Relaxed crystal structures

Hg2WO4 (C2/c), relaxed in r2SCAN+D4:
{"group": "C2/c", "cell": {"a": 8.748, "b": 11.552, "c": 4.922, "beta": 114.65}, "sites": [["Hg", "8f", 0.1403, 0.11, 0.4801], ["W", "4e", 0, 0.5986, 0.25], ["O", "8f", 0.1326, 0.4509, 0.1494], ["O", "8f", 0.1437, 0.306, 0.7024]]}

Hg2SO4 (P2/c), relaxed in r2SCAN+D4:
{"group": "P2/c", "cell": {"a": 6.303, "b": 4.411, "c": 8.377, "beta": 92.34}, "sites": [["Hg", "4g", 0.1908, 0.0635, 0.973], ["S", "2f", 0.5, 0.4377, 0.75], ["O", "4g", 0.4967, 0.2336, 0.8949], ["O", "4g", 0.3039, 0.6142, 0.7399]]}

Au2SO4 (Ccce), relaxed in r2SCAN+D4:
{"group": "Ccce", "origin": 2, "cell": {"a": 10.552, "b": 6.912, "c": 5.969}, "sites": [["Au", "8c", 0.25, 0.75, 0], ["S", "4a", 0, 0.25, 0.25], ["O", "16i", 0.082, 0.3769, 0.3905]]}

Hg2SO4 (C2/c), relaxed in r2SCAN+D4:
{"group": "C2/c", "cell": {"a": 6.243, "b": 8.665, "c": 9.05, "beta": 94.49}, "sites": [["Hg", "8f", 0.1871, 0.0232, 0.9599], ["S", "4e", 0.5, 0.2035, 0.75], ["O", "8f", 0.4941, 0.1003, 0.8848], ["O", "8f", 0.3015, 0.2932, 0.735]]}

Hg2SO4 (Pmma), relaxed in r2SCAN+D4:
{"group": "Pmma", "cell": {"a": 8.291, "b": 6.41, "c": 4.368}, "sites": [["Hg", "4g", 0, 0.1978, 0], ["S", "2f", 0.25, 0.5, 0.4348], ["O", "4j", 0.1035, 0.5, 0.2296], ["O", "4k", 0.25, 0.3074, 0.6141]]}

Hg2UO4 (P2/m), relaxed in r2SCAN+D4:
{"group": "P2/m", "cell": {"a": 9.33, "b": 3.666, "c": 4.527, "beta": 125.47}, "sites": [["Hg", "2n", 0.3551, 0.5, -0.0326], ["U", "1a", 0, 0, 0], ["O", "2n", 0.1376, 0.5, -0.0027], ["O", "2m", 0.1618, 0, 0.5027]]}

Ag2SO4 (Ccce), relaxed in r2SCAN+D4:
{"group": "Ccce", "origin": 2, "cell": {"a": 9.309, "b": 5.776, "c": 8.413}, "sites": [["Ag", "8c", 0.25, 0.75, 0], ["S", "4a", 0, 0.25, 0.25], ["O", "16i", 0.0908, 0.404, 0.3493]]}

Au2SO4 (Ccce), relaxed in r2SCAN+D4:
{"group": "Ccce", "origin": 2, "cell": {"a": 8.944, "b": 6.491, "c": 8.203}, "sites": [["Au", "8c", 0.25, 0.75, 0], ["S", "4a", 0, 0.25, 0.25], ["O", "16i", 0.0938, 0.3889, 0.3518]]}
